Relaxed structures: PtTe2 on WTeSe

In the stack, the two sheets are strained by up to about 3% to share a cell.

The stack (Pt3Se4Te10W4), relaxed in r2SCAN+rVV10:
21
Lattice="6.8502 0 0 -3.4251 5.9324 0 0 0 23.8864" pbc="T T F"
Te 0 1.977 7.001
Te 3.425 1.977 7.002
Te -1.713 4.944 7.001
Te 1.713 4.944 7.001
W -0.001 0 8.857
W 3.426 0 8.856
W -1.713 2.967 8.857
W 1.712 2.965 8.857
Se -0.003 1.978 10.472
Se 3.426 1.978 10.476
Se -1.711 4.948 10.465
Se 1.713 4.939 10.469
Te 4.874 0.176 14.074
Te 1.456 2.148 14.072
Te -1.976 4.118 14.078
Pt 0.31 0.171 15.479
Pt 3.735 2.148 15.485
Pt 0.31 4.125 15.48
Te 2.593 0.169 16.89
Te -0.831 2.148 16.889
Te 2.593 4.126 16.89
